Relaxed structures from a DFT study of the reaction H2* → 2 H* on Mo(110) precovered with 2.3 PhEt per nm²

They can include metastable forms and reference structures, such as a clean host or a free molecule. Learned potentials proposed many of the starting structures, and made any amorphous part.

A slab (C32H40Mo100), relaxed in rev-vdW-DF2 with the first 50 atoms held:
172
Lattice="13.6343 0 0 -4.5448 12.8545 0 0 0 25" pbc="T T F"
Mo 0 0 6
Mo 2.727 0 6
Mo 5.454 0 6
Mo 8.181 0 6
Mo 10.907 0 6
Mo -0.909 2.571 6
Mo 1.818 2.571 6
Mo 4.545 2.571 6
Mo 7.272 2.571 6
Mo 9.998 2.571 6
Mo -1.818 5.142 6
Mo 0.909 5.142 6
Mo 3.636 5.142 6
Mo 6.363 5.142 6
Mo 9.089 5.142 6
Mo -2.727 7.713 6
Mo 0 7.713 6
Mo 2.727 7.713 6
Mo 5.454 7.713 6
Mo 8.181 7.713 6
Mo -3.636 10.284 6
Mo -0.909 10.284 6
Mo 1.818 10.284 6
Mo 4.545 10.284 6
Mo 7.272 10.284 6
Mo 0.909 1.286 8.226
Mo 3.636 1.286 8.226
Mo 6.363 1.286 8.226
Mo 9.089 1.286 8.226
Mo 11.816 1.286 8.226
Mo 0 3.856 8.226
Mo 2.727 3.856 8.226
Mo 5.454 3.856 8.226
Mo 8.181 3.856 8.226
Mo 10.907 3.856 8.226
Mo -0.909 6.427 8.226
Mo 1.818 6.427 8.226
Mo 4.545 6.427 8.226
Mo 7.272 6.427 8.226
Mo 9.999 6.427 8.226
Mo -1.818 8.998 8.226
Mo 0.909 8.998 8.226
Mo 3.636 8.998 8.226
Mo 6.363 8.998 8.226
Mo 9.089 8.998 8.226
Mo -2.727 11.569 8.226
Mo 0 11.569 8.226
Mo 2.727 11.569 8.226
Mo 5.454 11.569 8.226
Mo 8.181 11.569 8.226
Mo 2.724 0.002 10.434
Mo 4.549 2.58 10.433
Mo 9.997 2.583 10.447
Mo 6.366 5.143 10.431
Mo 11.817 5.121 10.427
Mo 0.013 7.715 10.434
Mo 8.184 7.718 10.436
Mo 1.828 10.275 10.431
Mo 9.986 10.279 10.434
Mo 3.646 12.851 10.431
Mo 10.897 0.026 10.457
Mo -0.881 2.548 10.49
Mo 1.84 2.567 10.461
Mo 7.268 2.573 10.477
Mo 0.887 5.146 10.455
Mo 3.625 5.141 10.483
Mo 9.082 5.157 10.464
Mo -2.716 7.704 10.466
Mo 2.731 7.721 10.463
Mo 5.472 7.708 10.457
Mo -0.903 10.281 10.472
Mo 4.52 10.285 10.452
Mo 7.245 10.304 10.483
Mo -4.533 12.835 10.46
Mo 0.912 12.852 10.467
Mo 6.348 1.276 12.555
Mo 11.806 1.281 12.583
Mo 2.69 3.836 12.557
Mo 0 3.866 12.594
Mo 10.902 3.869 12.564
Mo 4.545 6.424 12.636
Mo 10.024 6.424 12.554
Mo -1.879 8.998 12.579
Mo 3.671 9.001 12.572
Mo 6.391 9.024 12.554
Mo 9.11 8.989 12.576
Mo 0.013 11.533 12.561
Mo 8.204 11.579 12.572
Mo 3.628 1.268 12.672
Mo 9.095 1.265 12.701
Mo 5.469 3.843 12.708
Mo 8.206 3.877 12.651
Mo -0.911 6.426 12.678
Mo 7.28 6.455 12.721
Mo 0.895 8.967 12.685
Mo -2.715 11.571 12.701
Mo 2.732 11.58 12.675
Mo 0.902 1.301 12.778
Mo 1.849 6.429 12.752
Mo 5.465 11.538 12.758
C 7.516 0.46 14.649
C -0.805 8.072 14.597
C -1.15 12.309 14.634
C 4.954 5.284 14.747
C 5.776 6.49 14.744
C 9.977 0.19 14.812
C 2.411 1.724 14.82
C 6.995 3.897 14.772
C 7.816 5.105 14.764
C 0.247 5.854 14.766
C 3.958 11.051 14.77
C -3.601 12.575 14.819
C 3.583 0.887 14.853
H 6.647 1.085 14.927
C 8.831 1.056 14.878
C 1.049 1.182 14.941
C 5.564 3.991 14.913
C 7.212 6.415 14.931
C 1.568 6.462 14.921
C -0.963 6.636 14.854
C 1.647 7.911 14.905
H -1.706 8.672 14.858
C 0.478 8.735 14.867
C 5.321 11.588 14.916
C -2.453 11.71 14.886
H -0.28 11.676 14.893
C 2.783 11.883 14.858
H 0.168 4.808 15.098
H 8.839 5.009 15.142
H 3.929 5.373 15.104
H 5.309 7.414 15.104
H 3.855 10.01 15.111
H 10.928 0.611 15.165
H 2.527 2.76 15.173
H 7.448 2.998 15.181
H 9.079 12.152 15.162
H 10.576 6.557 15.265
H 2.572 8.346 15.294
H 4.476 1.23 15.379
H 8.944 2.004 15.405
H 0.487 9.69 15.397
H -2.536 10.74 15.379
H 1.902 11.519 15.389
H 5.023 3.214 15.456
H 11.429 5.025 15.514
H 2.303 5.917 15.517
H 7.524 8.445 15.525
H 8.964 7.455 15.603
H 7.301 11.087 15.614
H 12.692 1.58 15.652
H 0.145 2.958 15.74
C -2.123 6.119 15.665
H 6.124 9.778 15.692
C 7.882 7.443 15.811
C 0.095 1.867 15.899
C 6.248 10.861 15.864
C -2.001 6.444 17.159
C 7.633 7.196 17.304
H -1.96 7.532 17.324
C 5.972 11.188 17.337
C 0.396 1.541 17.368
H 6.557 7.239 17.536
H 6.131 12.259 17.54
H 0.308 0.46 17.557
H 1.42 1.844 17.636
H -1.081 6.006 17.578
H 8.001 6.204 17.607
H 4.931 10.948 17.605
H 10.776 6.046 17.724
H 8.144 7.952 17.919
H -0.302 2.063 18.041
H 6.637 10.614 18.001
